Relaxed structures: P21/m MoTe2(001) on Pm-3m ZrRu(110)

4 cells of MoTe2(001) on 6 of ZrRu(110), with [100] along [001]; the film is strained by +2.8% and −1.3% in the plane and −0.5% along its normal. The learned potential PET-MAD placed the film on the substrate, for up to three pairs of terminations. DFT then relaxed up to 6 Å on each side of the interface, with the rest of the substrate held and the rest of the film rigid, and the same atoms of each slab alone.

The interface (16 Mo, 30 Ru, 32 Te and 30 Zr atoms), relaxed in r2SCAN+rVV10:
108
Lattice="6.5082 0 0 0 13.8059 0 0 0 35.84" pbc="T T F"
Zr 0.007 0 6.712
Zr 3.261 0 6.712
Zr 0.007 4.602 6.712
Zr 3.261 4.602 6.712
Zr 0.007 9.204 6.712
Zr 3.261 9.204 6.712
Ru 1.634 2.298 6.961
Ru 4.888 2.298 6.961
Ru 1.634 6.9 6.961
Ru 4.888 6.9 6.961
Ru 1.634 11.502 6.961
Ru 4.888 11.502 6.961
Zr 0.006 2.302 9.028
Zr 3.26 2.302 9.028
Ru 1.627 4.6 9.048
Ru 4.881 4.6 9.048
Zr 0.006 6.904 9.028
Zr 3.26 6.904 9.028
Ru 1.627 9.202 9.048
Ru 4.881 9.202 9.048
Zr 0.006 11.505 9.028
Zr 3.26 11.505 9.028
Ru 1.627 13.804 9.048
Ru 4.881 13.804 9.048
Zr 0 0 11.367
Zr 3.254 0 11.367
Ru 1.627 2.301 11.367
Ru 4.881 2.301 11.367
Zr 0 4.602 11.367
Zr 3.254 4.602 11.367
Ru 1.627 6.903 11.367
Ru 4.881 6.903 11.367
Zr 0 9.204 11.367
Zr 3.254 9.204 11.367
Ru 1.627 11.505 11.367
Ru 4.881 11.505 11.367
Zr 0.012 6.903 13.637
Zr 3.252 6.906 13.637
Ru 1.62 0 13.668
Ru 4.885 -0.001 13.664
Zr 0.009 2.279 13.68
Zr 3.254 2.315 13.662
Ru 1.628 4.58 13.689
Ru 4.878 4.613 13.669
Ru 1.629 9.226 13.692
Ru 4.88 9.195 13.669
Zr 0.01 11.527 13.68
Zr 3.253 11.489 13.664
Ru 1.608 6.905 15.744
Ru 4.886 2.231 15.768
Ru 4.893 6.902 15.779
Ru 4.887 11.575 15.771
Ru 1.614 2.302 15.89
Ru 1.614 11.502 15.893
Zr 3.266 0 15.953
Zr 0.051 4.592 16.029
Zr 3.215 4.677 16.045
Zr 0.05 9.21 16.032
Zr 3.212 9.131 16.06
Zr 6.486 0.002 16.178
Te 4.754 3.355 18.181
Te 4.754 10.5 18.188
Te 4.678 6.93 18.319
Te 4.485 0.026 18.534
Te 1.506 1.837 18.663
Te 1.442 5.217 18.724
Te 1.439 8.66 18.742
Te 1.506 12.019 18.659
Mo 3.93 5.053 20.126
Mo 3.931 8.804 20.13
Mo 6.47 0.031 20.227
Mo 3.949 1.998 20.27
Mo 6.376 3.462 20.293
Mo 6.395 6.95 20.29
Mo 6.374 10.386 20.305
Mo 3.951 11.864 20.275
Te 2.459 0.029 21.634
Te 2.434 6.931 21.636
Te 2.309 3.517 21.777
Te 2.313 10.345 21.784
Te 5.742 1.733 22.236
Te 5.623 5.205 22.205
Te 5.616 8.661 22.223
Te 5.746 12.133 22.237
Te 3.127 1.76 25.231
Te 3.127 5.212 25.231
Te 3.127 8.663 25.231
Te 3.127 12.115 25.231
Te 6.349 0.033 25.843
Te 6.349 3.484 25.843
Te 6.349 6.936 25.843
Te 6.349 10.387 25.843
Mo 3.822 0.031 27.176
Mo 3.822 3.483 27.176
Mo 3.822 6.934 27.176
Mo 3.822 10.386 27.176
Mo 1.471 1.754 27.362
Mo 1.471 5.206 27.362
Mo 1.471 8.657 27.362
Mo 1.471 12.109 27.362
Te 5.448 1.753 28.723
Te 5.448 5.204 28.723
Te 5.448 8.655 28.723
Te 5.448 12.107 28.723
Te 2.176 0.029 29.306
Te 2.176 3.48 29.306
Te 2.176 6.932 29.306
Te 2.176 10.383 29.306

The strained slab of P21/m MoTe2(001) alone (16 Mo and 32 Te atoms), relaxed in r2SCAN+rVV10:
48
Lattice="6.5082 0 0 0 13.8059 0 0 0 24" pbc="T T F"
Te 6.178 0.049 6.488
Te 6.174 3.501 6.493
Te 6.178 6.952 6.488
Te 6.173 10.404 6.493
Te 2.961 1.775 7.067
Te 2.96 5.228 7.069
Te 2.96 8.678 7.067
Te 2.96 12.13 7.069
Mo 5.495 1.77 8.434
Mo 5.495 5.231 8.433
Mo 5.495 8.673 8.433
Mo 5.495 12.134 8.433
Mo 1.347 0.051 8.621
Mo 1.346 3.498 8.621
Mo 1.346 6.954 8.621
Mo 1.345 10.402 8.621
Te 3.884 0.049 9.959
Te 3.885 3.5 9.954
Te 3.884 6.952 9.958
Te 3.885 10.403 9.953
Te 0.647 1.775 10.565
Te 0.649 5.225 10.562
Te 0.647 8.678 10.564
Te 0.649 12.129 10.562
Te 3.257 1.779 13.397
Te 3.257 5.23 13.397
Te 3.257 8.682 13.397
Te 3.257 12.133 13.397
Te 6.479 0.051 14.009
Te 6.479 3.503 14.009
Te 6.479 6.954 14.009
Te 6.479 10.406 14.009
Mo 3.952 0.05 15.342
Mo 3.952 3.501 15.342
Mo 3.952 6.953 15.342
Mo 3.952 10.404 15.342
Mo 1.601 1.773 15.528
Mo 1.601 5.224 15.528
Mo 1.601 8.676 15.528
Mo 1.601 12.127 15.528
Te 5.578 1.771 16.889
Te 5.578 5.222 16.889
Te 5.578 8.674 16.889
Te 5.578 12.125 16.889
Te 2.306 0.047 17.472
Te 2.306 3.499 17.472
Te 2.306 6.95 17.472
Te 2.306 10.402 17.472

The interface (16 Mo, 30 Ru, 32 Te and 30 Zr atoms), relaxed in r2SCAN+rVV10:
108
Lattice="6.5082 0 0 0 13.8059 0 0 0 35.84" pbc="T T F"
Zr 0.007 0 6.717
Zr 3.261 0 6.717
Zr 0.007 4.602 6.717
Zr 3.261 4.602 6.717
Zr 0.007 9.204 6.717
Zr 3.261 9.204 6.717
Ru 1.634 2.298 6.965
Ru 4.888 2.298 6.965
Ru 1.634 6.9 6.965
Ru 4.888 6.9 6.965
Ru 1.634 11.502 6.965
Ru 4.888 11.502 6.965
Zr 0.006 2.302 9.033
Zr 3.26 2.302 9.033
Zr 0.006 6.904 9.033
Zr 3.26 6.904 9.033
Zr 0.006 11.505 9.033
Zr 3.26 11.505 9.033
Ru 1.627 4.6 9.052
Ru 4.881 4.6 9.052
Ru 1.627 9.202 9.052
Ru 4.881 9.202 9.052
Ru 1.627 13.804 9.052
Ru 4.881 13.804 9.052
Zr 0 0 11.372
Zr 3.254 0 11.372
Ru 1.627 2.301 11.372
Ru 4.881 2.301 11.372
Zr 0 4.602 11.372
Zr 3.254 4.602 11.372
Ru 1.627 6.903 11.372
Ru 4.881 6.903 11.372
Zr 0 9.204 11.372
Zr 3.254 9.204 11.372
Ru 1.627 11.505 11.372
Ru 4.881 11.505 11.372
Zr 0.002 2.306 13.642
Zr 3.24 2.303 13.64
Ru 4.882 0.011 13.674
Ru 1.625 4.622 13.694
Ru 4.882 4.595 13.674
Zr 0.001 6.887 13.67
Zr 3.244 6.923 13.686
Ru 1.635 9.206 13.674
Ru 4.877 9.204 13.669
Zr 0.001 11.517 13.668
Zr 3.245 11.484 13.686
Ru 1.625 13.786 13.691
Ru 1.644 2.307 15.753
Ru 4.867 2.299 15.778
Ru 4.877 6.979 15.775
Ru 4.878 11.434 15.775
Ru 1.638 6.891 15.889
Ru 1.638 11.516 15.893
Zr 0.037 0.075 16.044
Zr 3.201 4.606 16.039
Zr 6.495 9.202 15.961
Zr 3.203 13.8 16.034
Zr 0.042 4.534 16.07
Zr 3.275 9.207 16.18
Te 4.998 5.914 18.193
Te 5.005 12.574 18.185
Te 5.069 2.34 18.314
Te 5.27 9.246 18.534
Te 1.801 0.63 18.723
Te 1.8 4.069 18.739
Te 1.74 7.434 18.669
Te 1.738 11.053 18.655
Mo 5.819 0.477 20.127
Mo 5.82 4.207 20.127
Mo 3.283 9.254 20.228
Mo 3.356 2.349 20.29
Mo 3.375 5.796 20.305
Mo 5.801 7.279 20.277
Mo 5.803 11.214 20.271
Mo 3.372 12.687 20.29
Te 0.812 2.342 21.639
Te 0.783 9.249 21.634
Te 0.931 5.755 21.78
Te 0.934 12.738 21.773
Te 4.128 0.614 22.209
Te 4.137 4.069 22.22
Te 4.003 7.544 22.238
Te 4.008 10.956 22.236
Te 0.112 0.627 25.231
Te 0.112 4.079 25.231
Te 0.112 7.53 25.231
Te 0.112 10.982 25.231
Te 3.386 2.347 25.848
Te 3.386 5.799 25.848
Te 3.386 9.25 25.848
Te 3.386 12.702 25.848
Mo 5.92 2.35 27.174
Mo 5.92 5.802 27.174
Mo 5.92 9.253 27.174
Mo 5.92 12.705 27.174
Mo 1.763 0.622 27.366
Mo 1.763 4.074 27.366
Mo 1.763 7.525 27.366
Mo 1.763 10.977 27.366
Te 4.293 0.622 28.722
Te 4.293 4.073 28.722
Te 4.293 7.525 28.722
Te 4.293 10.976 28.722
Te 1.053 2.349 29.31
Te 1.053 5.801 29.31
Te 1.053 9.252 29.31
Te 1.053 12.704 29.31

The strained slab of P21/m MoTe2(001) alone (16 Mo and 32 Te atoms), relaxed in r2SCAN+rVV10:
48
Lattice="6.5082 0 0 0 13.8059 0 0 0 24" pbc="T T F"
Te 4.878 2.379 6.492
Te 4.881 5.831 6.496
Te 4.879 9.282 6.492
Te 4.881 12.735 6.496
Te 1.568 0.655 7.07
Te 1.567 4.105 7.064
Te 1.569 7.557 7.069
Te 1.568 11.008 7.064
Mo 5.548 0.658 8.441
Mo 5.549 4.102 8.441
Mo 5.548 7.561 8.441
Mo 5.549 11.005 8.44
Mo 3.188 2.385 8.61
Mo 3.19 5.826 8.61
Mo 3.189 9.287 8.61
Mo 3.189 12.728 8.61
Te 0.662 2.38 9.957
Te 0.661 5.831 9.953
Te 0.662 9.283 9.956
Te 0.661 12.733 9.953
Te 3.85 0.652 10.555
Te 3.855 4.104 10.56
Te 3.85 7.556 10.555
Te 3.855 11.007 10.56
Te 0.025 0.657 13.391
Te 0.025 4.108 13.391
Te 0.025 7.56 13.391
Te 0.025 11.011 13.391
Te 3.299 2.377 14.008
Te 3.299 5.828 14.008
Te 3.299 9.28 14.008
Te 3.299 12.731 14.008
Mo 5.833 2.38 15.334
Mo 5.833 5.831 15.334
Mo 5.833 9.283 15.334
Mo 5.833 12.734 15.334
Mo 1.676 0.652 15.527
Mo 1.676 4.103 15.527
Mo 1.676 7.555 15.527
Mo 1.676 11.006 15.527
Te 4.205 0.651 16.883
Te 4.205 4.103 16.883
Te 4.205 7.554 16.883
Te 4.205 11.006 16.883
Te 0.966 2.379 17.47
Te 0.966 5.83 17.47
Te 0.966 9.282 17.47
Te 0.966 12.733 17.47
